Relaxed surfaces of N2Be3 (P63/mmc)

Miller indices refer to the conventional cell with roughly a = 2.8 Å, c = 9.7 Å. A slab's termination, or an adsorbate's site, needn't be the most stable one. Unless it was free, the lattice is the bulk crystal's, which may come from another functional.

A (10-10) slab (30 Be and 20 N atoms), relaxed in r2SCAN+rVV10:
50
Lattice="2.8341 0 0 0 9.717 0 0 0 24.8738" pbc="T T F"
N 0.009 7.189 6.732
Be 0.009 8.77 6.793
Be 0.009 5.637 6.918
N 1.426 9.602 7.424
Be 1.426 7.329 7.518
Be 1.426 3.003 7.593
N 1.426 4.757 7.574
Be 0.009 0.817 7.88
N 0.009 2.471 8.119
Be 0.009 4.185 8.467
Be 1.426 9.021 9.102
N 1.426 7.325 9.192
Be 1.426 5.687 9.257
Be 0.009 2.143 9.851
N 0.009 0.048 9.97
N 0.009 4.894 9.997
Be 0.009 7.367 10.001
N 1.426 2.397 10.676
Be 1.426 0.721 10.764
Be 1.426 4.064 10.776
Be 0.009 5.63 11.615
N 0.009 7.306 11.648
Be 0.009 8.968 11.607
Be 1.426 2.377 12.343
N 1.426 4.853 12.409
N 1.426 9.712 12.409
Be 1.426 7.33 12.474
Be 0.009 0.739 13.211
N 0.009 2.401 13.17
Be 0.009 4.077 13.203
Be 1.426 5.643 14.042
N 1.426 7.31 14.141
Be 1.426 8.986 14.054
Be 0.009 2.34 14.816
N 0.009 4.813 14.821
N 0.009 9.659 14.847
Be 0.009 7.564 14.967
N 1.426 2.382 15.626
Be 1.426 4.02 15.561
Be 1.426 0.685 15.715
Be 0.009 5.522 16.351
N 0.009 7.236 16.699
Be 0.009 8.889 16.938
N 1.426 4.95 17.243
Be 1.426 6.704 17.225
Be 1.426 2.378 17.3
N 1.426 0.105 17.393
Be 0.009 4.069 17.9
Be 0.009 0.937 18.024
N 0.009 2.518 18.085

A (21-30) slab (72 Be and 48 N atoms), relaxed in r2SCAN+rVV10:
120
Lattice="7.4983 0 0 0 9.717 0 0 0 24.2428" pbc="T T F"
Be 1.105 5.788 6.639
N 0.703 7.287 6.591
Be 0.546 8.897 6.764
Be 2.123 2.923 7.104
N 2.161 4.673 7.112
Be 2.131 7.815 7.132
N 2.083 9.53 7.116
N 3.644 2.417 7.205
Be 3.354 0.838 7.261
Be 3.689 4.011 7.437
N 5.442 7.215 7.605
Be 5.585 5.651 7.797
Be 7.069 7.3 7.848
Be 5.484 8.796 7.771
N 6.98 9.555 7.921
Be 0.947 0.751 8.042
N 0.972 2.425 8.108
Be 6.954 2.941 8.08
N 6.921 4.682 8.069
Be 1.043 4.191 8.306
Be 2.734 5.622 8.469
N 2.741 7.282 8.532
Be 2.711 8.984 8.653
N 4.313 0.039 8.761
Be 4.252 2.194 8.757
N 4.3 4.877 8.802
Be 4.341 7.175 8.82
Be 5.953 0.747 9.002
N 5.848 2.401 9.1
Be 5.779 4.075 9.258
Be 7.459 5.577 9.508
N 0.045 7.234 9.463
Be 0.054 8.91 9.473
Be 1.569 2.216 9.715
N 1.623 0.037 9.837
N 1.609 4.891 9.821
Be 1.645 7.107 9.782
N 3.187 2.395 10.036
Be 3.21 0.744 10.145
Be 3.167 4.062 10.066
N 4.841 7.274 10.402
Be 4.868 8.947 10.366
Be 4.807 5.619 10.465
Be 6.401 2.298 10.671
N 6.398 4.847 10.75
Be 6.458 7.243 10.705
N 6.441 9.706 10.687
Be 0.535 0.723 11.032
N 0.514 2.4 10.977
Be 0.524 4.066 11.001
N 2.161 7.257 11.343
Be 2.13 8.922 11.31
Be 2.152 5.588 11.353
Be 3.731 2.471 11.603
N 3.747 4.794 11.61
N 3.765 9.652 11.614
Be 3.768 7.361 11.65
Be 5.352 0.723 11.927
N 5.339 2.392 11.922
Be 5.371 4.059 11.946
Be 6.946 8.918 12.246
Be 6.965 5.582 12.264
N 6.979 7.251 12.27
Be 1.051 2.502 12.541
N 1.054 4.794 12.577
Be 1.088 7.329 12.588
N 1.072 9.652 12.581
Be 2.668 0.73 12.839
N 2.658 2.398 12.848
Be 2.689 4.063 12.882
Be 4.284 5.581 13.159
N 4.305 7.258 13.215
Be 4.295 8.924 13.19
N 5.919 9.706 13.442
Be 5.86 2.384 13.486
N 5.876 4.847 13.504
Be 5.916 7.157 13.521
Be 0.012 0.761 13.727
N 7.476 2.416 13.79
Be 7.449 4.088 13.826
Be 1.609 5.603 14.047
Be 1.652 8.92 14.125
N 1.632 7.253 14.156
N 3.21 0.033 14.371
Be 3.174 2.249 14.41
N 3.196 4.896 14.355
Be 3.25 7.074 14.477
Be 4.858 0.718 14.684
N 4.774 2.376 14.728
Be 4.765 4.052 14.719
Be 6.539 8.934 14.934
N 6.47 7.26 15.092
Be 6.364 5.606 15.19
N 0.519 0.019 15.39
Be 0.478 2.317 15.371
N 0.506 4.898 15.431
Be 0.567 7.052 15.434
Be 2.108 4.125 15.539
Be 2.085 0.764 15.723
N 2.078 2.424 15.659
Be 3.777 9.049 15.885
Be 3.872 5.61 16.15
N 3.847 7.284 16.084
Be 5.363 7.799 16.111
N 5.396 9.541 16.122
Be 5.248 2.441 16.343
N 5.338 4.696 16.27
Be 6.732 0.793 16.394
Be 6.833 3.937 16.421
N 6.876 2.357 16.587
Be 1.13 8.869 16.755
Be 1.465 5.696 16.931
N 1.175 7.276 16.986
Be 2.688 2.957 17.06
N 2.736 4.672 17.075
Be 2.696 7.782 17.088
N 2.658 9.532 17.079
Be 4.273 4.038 17.427
Be 3.714 0.929 17.553
N 4.116 2.428 17.6

A (11-20) slab (48 Be and 32 N atoms), relaxed in r2SCAN+rVV10:
80
Lattice="4.9088 0 0 0 9.717 0 0 0 23.3393" pbc="T T F"
N 1.528 2.397 6.607
N 3.393 7.256 6.607
Be 1.209 3.956 6.694
Be 3.712 8.814 6.694
N 0.022 0.178 6.827
Be 1.597 0.79 6.829
Be 0.006 1.909 6.814
N 4.898 5.037 6.827
Be 3.323 5.648 6.829
Be 0.005 6.768 6.814
Be 2.403 2.639 8.02
Be 4.102 4.095 8.046
Be 2.517 7.497 8.02
Be 0.818 8.954 8.046
N 4.032 2.427 8.065
N 2.449 4.764 8.053
N 0.889 7.285 8.065
N 2.472 9.622 8.053
Be 3.999 0.735 8.181
Be 0.921 5.594 8.181
Be 1.613 0.753 9.505
N 1.616 2.418 9.492
Be 4.88 2.48 9.499
Be 3.307 5.612 9.505
Be 0.04 7.338 9.499
N 3.304 7.276 9.492
Be 1.632 4.075 9.571
N 0.014 4.827 9.564
Be 3.288 8.934 9.571
N 4.906 9.686 9.564
N 2.456 0.017 10.918
Be 4.117 0.754 10.945
Be 2.443 2.351 10.922
N 4.081 2.421 10.936
Be 4.084 4.09 10.937
N 2.464 4.875 10.918
Be 0.803 5.613 10.945
Be 2.478 7.209 10.922
N 0.84 7.28 10.936
Be 0.837 8.948 10.937
Be 1.663 4.086 12.343
Be 3.257 8.944 12.343
Be 1.629 0.75 12.351
N 1.626 2.419 12.352
Be 4.897 2.489 12.366
N 0.002 4.823 12.37
Be 3.291 5.609 12.351
Be 0.023 7.348 12.366
N 3.294 7.277 12.352
N 0.009 9.682 12.37
N 2.468 0.013 13.724
Be 4.087 0.765 13.717
N 2.452 4.871 13.724
Be 0.834 5.623 13.717
Be 2.426 2.36 13.789
N 4.071 2.422 13.796
Be 4.067 4.087 13.783
Be 2.495 7.219 13.789
N 0.849 7.281 13.796
Be 0.853 8.945 13.783
Be 1.545 4.105 15.106
Be 3.375 8.963 15.106
N 4.903 0.076 15.235
Be 1.648 0.745 15.241
N 1.577 2.413 15.223
N 0.017 4.935 15.235
Be 3.272 5.603 15.241
N 3.343 7.272 15.223
Be 4.858 2.201 15.267
Be 0.063 7.06 15.267
Be 2.461 2.931 16.474
Be 4.052 4.05 16.459
N 2.476 4.662 16.461
Be 2.46 7.789 16.474
Be 0.869 8.909 16.459
N 2.444 9.52 16.461
Be 3.663 0.884 16.594
Be 1.257 5.743 16.594
N 3.982 2.443 16.681
N 0.938 7.301 16.681

A (10-11) slab (60 Be and 40 N atoms), relaxed in r2SCAN+rVV10:
100
Lattice="5.6681 0 0 1.417 10.0221 0 0 0 25.3182" pbc="T T F"
N 5.683 0.164 6.888
Be 1.419 8.611 6.97
Be 5.682 1.804 7.209
Be 1.457 5.57 7.426
Be 4.226 5.664 7.522
N 1.439 7.159 7.501
Be 2.842 2.753 7.599
N 4.252 7.254 7.736
Be 1.228 0.414 7.943
Be 4.452 0.424 7.902
N 2.839 4.539 7.871
N 1.418 2.132 7.994
N 4.265 2.13 7.982
N 5.671 4.807 7.985
Be 5.729 6.976 8.406
Be 4.31 8.67 8.421
Be 1.258 3.775 8.483
Be 4.416 3.768 8.487
Be 2.771 7.229 8.457
N 2.94 9.389 9.161
N 5.572 9.5 9.192
Be 4.234 1.697 9.667
Be 1.422 1.897 9.714
Be 2.83 5.01 9.655
Be 5.678 5.087 9.729
N 2.816 6.651 10.048
Be 1.44 9.887 9.991
N 5.687 6.698 10.083
Be 4.227 9.997 10.125
N 1.406 4.051 10.27
N 4.262 4.113 10.288
N 5.669 1.539 10.431
N 2.828 1.604 10.481
Be 2.849 8.275 10.5
Be 5.668 8.304 10.487
Be 2.86 3.193 10.904
Be 5.639 3.162 10.9
Be 1.424 6.525 10.891
Be 4.246 6.475 10.858
N 1.428 8.82 11.461
N 4.245 8.812 11.506
Be 5.668 1.091 12.023
Be 2.833 1.191 12.077
Be 1.425 4.442 12.052
Be 4.243 4.457 12.061
Be 2.848 9.351 12.445
N 1.423 6.06 12.466
N 4.246 6.068 12.463
Be 5.651 9.349 12.452
N 2.837 3.505 12.661
N 5.665 3.512 12.657
N 4.256 0.948 12.855
N 1.411 0.957 12.852
Be 1.403 7.688 12.874
Be 4.268 7.69 12.866
Be 5.669 5.826 13.241
Be 1.41 2.575 13.267
Be 4.259 2.56 13.257
Be 2.834 5.926 13.295
N 5.675 8.227 13.813
N 2.823 8.219 13.858
Be 1.41 0.492 14.428
Be 5.643 3.824 14.415
Be 2.863 3.855 14.418
Be 4.257 0.542 14.46
N 5.674 5.413 14.837
Be 4.251 8.735 14.831
Be 1.402 8.764 14.818
N 2.834 5.478 14.887
N 4.241 2.904 15.031
N 1.428 2.966 15.048
N 2.815 0.319 15.235
Be 5.692 7.041 15.193
N 5.686 0.366 15.27
Be 2.811 7.152 15.328
Be 2.825 1.93 15.589
Be 1.412 5.12 15.605
Be 5.673 2.007 15.663
Be 4.268 5.32 15.651
N 4.348 7.539 16.126
N 1.311 7.65 16.157
Be 1.576 3.242 16.836
Be 4.086 3.249 16.832
Be 2.773 0.04 16.912
Be 5.609 8.369 16.897
Be 1.48 9.81 16.861
N 2.831 2.21 17.334
N 1.416 4.885 17.324
N 4.237 4.887 17.336
N 5.663 2.478 17.448
Be 1.606 6.603 17.375
Be 4.05 6.592 17.416
N 5.667 9.784 17.582
Be 5.66 4.264 17.719
Be 4.276 1.353 17.797
N 2.813 9.88 17.817
Be 1.377 1.446 17.892
Be 2.82 5.213 18.109
Be 2.833 8.428 18.348
N 2.82 6.853 18.43

A (10-10) slab (48 Be and 32 N atoms), relaxed in r2SCAN+rVV10 with the first 26 atoms held:
80
Lattice="2.8341 0 0 0 9.717 0 0 0 32.2369" pbc="T T F"
Be 0 0.76 13.255
N 0 2.429 13.255
Be 0 4.098 13.255
Be 1.417 5.619 14.073
N 1.417 7.288 14.073
Be 1.417 8.957 14.073
N 0 0 14.891
Be 0 2.429 14.891
N 0 4.858 14.891
Be 0 7.288 14.891
Be 1.417 0.76 15.709
N 1.417 2.429 15.709
Be 1.417 4.098 15.709
Be 0 5.619 16.528
N 0 7.288 16.528
Be 0 8.957 16.528
N 1.417 0 17.346
Be 1.417 2.429 17.346
N 1.417 4.858 17.346
Be 1.417 7.288 17.346
Be 0 0.76 18.164
N 0 2.429 18.164
Be 0 4.098 18.164
Be 1.417 5.619 18.982
N 1.417 7.288 18.982
Be 1.417 8.957 18.982
N 0 7.199 6.749
Be 0 8.782 6.82
Be 0 5.646 6.943
Be 1.417 7.337 7.532
N 1.417 9.616 7.454
Be 1.417 3.008 7.631
N 1.417 4.764 7.602
Be 0 0.829 7.91
N 0 2.479 8.161
Be 0 4.191 8.497
Be 1.417 9.036 9.133
N 1.417 7.334 9.201
Be 1.417 5.693 9.28
Be 0 2.141 9.899
N 0 0.061 10.008
N 0 4.896 10.024
Be 0 7.38 10.003
N 1.417 2.402 10.733
Be 1.417 0.731 10.815
Be 1.417 4.064 10.807
Be 0 5.628 11.631
N 0 7.307 11.636
Be 0 8.973 11.64
Be 1.417 2.418 12.41
N 1.417 4.848 12.439
Be 1.417 7.306 12.444
N 1.417 0.006 12.453
Be 0 2.411 19.793
N 0 4.869 19.798
Be 0 7.299 19.827
N 0 9.711 19.784
Be 1.417 0.743 20.597
N 1.417 2.41 20.601
Be 1.417 4.089 20.606
Be 0 5.653 21.43
Be 0 8.986 21.422
N 0 7.315 21.504
Be 1.417 2.337 22.234
N 1.417 4.821 22.213
N 1.417 9.656 22.229
Be 1.417 7.576 22.338
N 0 2.383 23.036
Be 0 4.024 22.957
Be 0 0.681 23.104
Be 1.417 5.526 23.74
N 1.417 7.238 24.076
Be 1.417 8.888 24.326
N 0 4.953 24.635
Be 0 6.708 24.606
Be 0 2.38 24.704
N 0 0.101 24.783
Be 1.417 4.071 25.294
Be 1.417 0.935 25.417
N 1.417 2.518 25.488
